Relaxed structures from a DFT study of a Si dangling bond (backed by two Si and one O) near the interface of HfO2/SiO2 on Si(001)

They can include metastable forms and reference structures, such as a clean host or a free molecule. Learned potentials proposed many of the starting structures, and made any amorphous part.

A reaction's end (H5Hf33O130Si122, charge +1), relaxed in HSE06:
290
Lattice="10.8885 0 0 0 10.8885 0 1.0762 -0.3654 37.9438" pbc="T T T"
O 2.939 8.33 0.062
O 2.874 2.714 0.165
O 8.31 8.122 0.223
Si 4.331 9.092 0.232
Si 9.459 9.269 0.249
Si 4.042 3.853 0.277
Si 1.563 1.792 0.407
Si 1.965 7.03 0.388
Si 7.252 6.928 0.494
Si 7.508 1.791 0.56
Si 9.184 3.56 0.602
H 3.856 10.55 0.74
Si 0.212 8.126 1.536
Si 5.682 2.791 1.65
Si 8.492 0.019 1.701
Si 3.022 5.45 1.712
Si 2.711 0.191 1.767
Si 8.338 5.358 1.804
Si 5.701 8.101 1.804
Si 0.09 2.778 1.877
Si 4.298 1.429 3.031
Si 9.782 6.786 3.012
Si 1.532 9.456 3.002
Si 7.049 9.589 3.047
Si 1.561 4.165 3.082
Si 4.328 6.762 3.147
Si 9.79 1.279 3.192
Si 6.939 4.095 3.162
Si 5.636 0.022 4.397
Si 8.361 2.696 4.439
Si 2.921 2.763 4.409
Si 2.933 8.169 4.408
Si 8.403 8.164 4.372
Si 0.215 5.491 4.453
Si 5.66 5.451 4.545
Si 0.279 10.832 4.484
Si 1.613 1.367 5.796
Si 6.994 1.359 5.786
Si 4.264 4.085 5.824
Si 9.738 4.084 5.777
Si 1.573 6.837 5.795
Si 7.063 6.834 5.809
Si 4.294 9.54 5.774
Si 9.75 9.489 5.789
Si 8.379 -0.008 7.108
Si 0.217 2.722 7.134
Si 5.647 2.721 7.143
Si 2.918 5.472 7.147
Si 5.67 8.186 7.142
Si 2.958 0.014 7.164
Si 8.399 5.444 7.162
Si 0.212 8.155 7.167
Si 4.322 1.374 8.526
Si 9.722 1.357 8.477
Si 1.568 4.108 8.491
Si 7.006 4.079 8.498
Si 4.301 6.81 8.498
Si 9.75 6.801 8.536
Si 1.575 9.526 8.5
Si 7.041 9.543 8.499
Si 11.062 -0.025 9.826
Si 8.352 2.704 9.849
Si 2.962 2.781 9.834
Si 5.705 0.02 9.863
Si 5.655 5.442 9.859
Si 11.105 5.437 9.88
Si 2.957 8.181 9.857
Si 8.375 8.172 9.873
Si 1.568 1.377 11.066
Si 9.689 4.082 11.19
Si 1.591 6.818 11.211
Si 6.994 6.813 11.216
Si 4.363 9.534 11.194
Si 7.032 1.355 11.283
Si 4.322 4.102 11.268
Si 9.712 9.533 11.261
Si 2.977 0.086 12.393
Si 11.065 2.651 12.421
Si 5.681 2.726 12.649
Si 2.972 5.516 12.595
Si 8.345 5.46 12.566
Si 5.687 8.178 12.624
Si 11.115 8.17 12.568
Si 8.334 -0.044 12.687
Si 1.534 4.04 13.691
Si 1.677 9.604 13.729
Si 4.284 1.311 13.923
Si 9.789 1.32 13.914
Si 9.736 6.815 13.92
Si 7.017 4.121 14.014
Si 4.26 6.919 14.039
Si 7.008 9.476 14.144
Si 0.564 0.18 15.145
Si 2.624 2.519 15.052
Si 10.939 5.178 15.053
Si 8.727 2.963 15.172
Si 3.285 8.774 15.207
Si 5.101 10.396 15.223
Si 5.856 5.764 15.303
Si 8.247 7.845 15.454
O 1.568 1.39 15.572
O 9.843 4.08 15.638
O 7.066 6.765 15.738
H 0.839 5.798 16.138
O 3.036 3.339 16.387
O 8.174 2.191 16.496
O 11.211 10.246 16.54
H 5.38 -0.064 16.622
O 5.12 5.408 16.706
O 2.499 8.66 16.668
O 8.915 8.102 16.935
Si 1.294 9.368 17.52
Si 2.578 3.395 17.939
O 6.468 3.546 17.867
Si 7.856 2.725 17.992
O 10.039 5.929 17.971
O 1.061 3.998 18.063
Si 5.311 4.646 18.11
Si 9.794 7.516 18.182
O 11.232 8.255 18.2
O 2.657 1.911 18.542
O 9.214 3.495 18.465
O 3.821 4.214 18.608
Si 10.493 4.51 18.631
O 1.97 10.273 18.673
O 7.456 1.515 18.956
O 5.943 5.563 19.282
Si 2.06 0.774 19.505
O 9.023 7.76 19.613
O 11.444 1.275 19.874
O 6.659 10.09 19.964
Si 7.526 0.558 20.242
O 10.701 4.748 20.201
O 9.12 0.27 20.434
O 2.927 0.612 20.85
Si 6.371 5.196 20.803
Si 10.384 1.042 21.043
O 7.811 4.545 21.088
Si 9.193 7.999 21.213
Hf 5.989 8.812 21.288
O 5.265 4.174 21.434
O 6.361 6.671 21.495
O 7.066 1.221 21.631
O 10.35 8.96 21.606
O 3.241 5.781 21.669
Hf 9.704 4.478 21.818
O 10.027 2.427 21.884
O 4.146 8.249 21.885
O 7.843 8.567 22.024
O 9.309 6.587 22.06
O 1.551 7.726 22.147
O 2.837 3.171 22.169
Si 3.876 4.39 22.194
O 11.039 0.295 22.324
Si 3.009 7.209 22.37
O 5.411 10.273 22.57
Hf 3.125 1.059 22.764
O 11.267 4.823 23.143
Hf 0.692 9.255 23.121
Hf 7.566 6.648 23.315
O 2.588 9.983 23.275
Hf 6.569 0.866 23.517
O 4.879 1.952 23.567
O 1.576 1.84 23.717
O 3.831 4.618 23.849
O 6.459 5.026 23.828
Hf 10.428 1.564 23.937
O 8.844 4.882 23.939
O 8.397 2.004 23.998
O 3.339 7.229 24.044
O 5.871 7.623 24.042
Hf 4.436 9.21 24.118
Hf 1.833 3.85 24.17
Hf 10.415 6.052 24.719
O 11.452 7.849 24.655
O 10.633 10.636 24.728
O 8.715 7.455 24.774
O 6.21 10.172 24.889
Hf 7.492 3.626 25.012
Hf 5.031 5.937 24.989
O 3.702 0.351 25.068
O 10.993 3.082 25.254
O 6.563 1.695 25.522
O 1.363 5.503 25.451
Hf 4.525 2.209 25.698
O 2.701 3.027 25.89
O 5.576 4.026 25.936
Hf 2.145 7.335 26.003
O 3.698 8.792 26.019
O 6.686 6.289 26.331
O 3.743 6.043 26.509
O 8.604 9.783 26.513
O 9.775 6.013 26.598
Hf 6.824 -0.227 26.743
Hf 8.292 7.596 26.771
Hf 10.522 10.448 26.779
O 1.449 0.792 26.862
O 7.974 3.769 26.911
O 1.272 9.139 26.869
Hf 3.014 10.49 26.902
O 9.923 1.474 27.044
Hf 0.926 2.73 27.148
O 4.678 0.926 27.348
O 6.501 8.843 27.559
Hf 6.499 4.935 27.893
O 9.967 7.946 28.016
O 1.923 6.912 28.063
O 7.249 1.155 28.179
O 10.376 3.929 28.203
O 2.229 3.8 28.323
Hf 8.861 2.514 28.374
O 4.895 3.701 28.477
Hf 3.366 5.485 28.488
O 8.018 6.184 28.545
Hf 9.95 5.876 28.731
O 5.205 6.417 28.846
O 2.765 9.725 28.867
O 10.613 10.342 28.866
Hf 0.823 8.527 28.966
Hf 5.582 1.896 29.191
O 0.911 1.882 29.372
O 7.284 3.476 29.41
Hf 5.765 8.351 29.382
O 5.389 10.496 29.645
O 3.721 1.521 29.909
O 11.05 6.955 30.114
Hf 2.348 2.985 30.2
O 9.25 1.878 30.269
O 2.881 5.125 30.38
O 7.372 8.232 30.377
Hf 3.594 10.378 30.513
Hf 10.88 0.498 30.576
O 9.534 4.647 30.773
O 4.412 8.496 30.899
O 0.905 9.372 30.879
O 5.851 2.495 31.249
Hf 7.919 3.247 31.389
O 1.937 0.857 31.614
O 1.064 3.697 31.675
Si 7.711 8.427 31.939
Si 10.582 4.502 31.978
O 3.511 3.405 32.065
O 7.078 4.928 32.105
Hf 11.156 7.872 32.12
O 9.169 7.869 32.207
O 9.878 0.106 32.283
O 2.399 7.226 32.265
O 7.458 9.969 32.328
Hf 2.513 5.2 32.45
Si 4.825 2.607 32.51
O 11.241 5.823 32.619
O 7.821 1.728 32.654
O 3.217 9.852 32.704
O 6.512 7.603 32.763
Si 8.41 0.262 32.925
O 4.241 1.139 32.907
Hf 4.066 7.968 32.937
Si 2.739 0.482 32.993
O 4.738 5.966 32.956
O 9.789 3.599 33.105
Si 6.384 5.955 33.098
O 5.426 3.314 33.855
O 11.198 8.703 33.935
O 1.923 0.783 34.323
O 2.448 5.233 34.425
O 7.189 5.86 34.522
O 8.262 0.072 34.554
Si 9.991 3.439 34.749
O 3.446 7.653 34.828
O 11.515 2.891 35.111
O 8.811 2.502 35.297
O 9.629 4.902 35.326
O 9.278 7.453 35.276
Si 1.955 1.956 35.441
O 3.486 2.531 35.365
Si 5.11 2.793 35.372
Si 2.472 6.489 35.427
Si 10.771 8.134 35.363
O 6.202 1.577 35.535
Si 8.487 6.058 35.479
Si 7.814 1.246 35.558
O 11.859 7.01 35.77
O 5.434 3.795 36.627
O 10.799 9.222 36.611
O 1.858 1.266 36.916
O 2.926 5.93 36.898
H 5.937 9.239 36.892
O 7.856 6.002 36.985
O 8.129 0.776 37.071
H 10.767 3.631 37.233
